Crystal record: KAgGeCl6 (F-43m)

KAgGeCl6 was built from K2GeCl6 (I4/m; itself a constructed crystal) by replacing 50% of the K by Cs in an ordered pattern, then replacing Cs by Ag.

The geometry is from HSE06 (our DFT code, 420 eV cutoff) under symmetry constraints. Values from r2SCAN (our DFT code) and LDA+SOC (our DFT code) follow a separate relaxation.

Computing times, on virtual CPUs of a shared AMD EPYC server
Method | k-points | One run
HSE06 (our DFT code) | 5×5×5 | 53 s on 4 CPUs
r2SCAN (our DFT code) | 5×5×5 | 33 s on 1 CPU
LDA+SOC (our DFT code) | 5×5×5 | 28 s on 1 CPU
r2SCAN+rVV10 (our DFT code) | 5×5×5 | 22 s on 1 CPU
mTASK (VASP) | 5×5×5 | not given
r2SCANh (VASP) | 3×3×3 | not given
One run is the wall time to compute the 9-atom cell from scratch, at fixed geometry with those k-points, plus any analysis of its bands, orbitals and charges, which differs between methods. Semilocal runs correct the energies, forces and stresses of r2SCANh (VASP) for a coarse k-mesh, and a single run's time leaves them out.

A machine-learned potential finds that this structure, once disturbed, distorts and gains at least 80 meV per atom.

The crystal is cubic (F-43m). Its primitive cell in JSON:
{"lattice_angstrom": [[-3.4231, 4.841, -3.4231], [3.4231, 4.841, 3.4231], [3.4231, -4.841, -3.4231]], "species": ["Cl", "Cl", "Cl", "Cl", "Cl", "Cl", "Ag", "K", "Ge"], "fractional": [[0.2365, 0.2365, 0.0], [0.7635, 0.7635, 0.0], [0.2365, 0.2365, 0.4731], [0.7635, 0.7635, 0.5269], [0.2365, 0.7635, 0.0], [0.7635, 0.2365, 0.0], [0.75, 0.25, 0.5], [0.25, 0.75, 0.5], [0.0, 0.0, 0.0]]}

Property | HSE06 | r2SCAN | LDA+SOC
Band gap (eV) | 3.21 | 2.07 | 1.05
Formation energy (eV/atom) | −1.015 | −1.114 | −1.062
Volume per atom (Å³) | 25.21 | 24.17 | 21.76
Harmonic-mean electron mass (m_e) | n/a | 0.529 | 0.478
Harmonic-mean hole mass (m_e) | n/a | n/a | 1.20

In HSE06 the gap is nearly direct. mTASK in the program VASP disagrees on the harmonic-mean electron mass, giving 0.674 m_e.

At 0 K, HSE06 finds it unstable, with imaginary vibration at the zone centre (down to 83i cm⁻¹).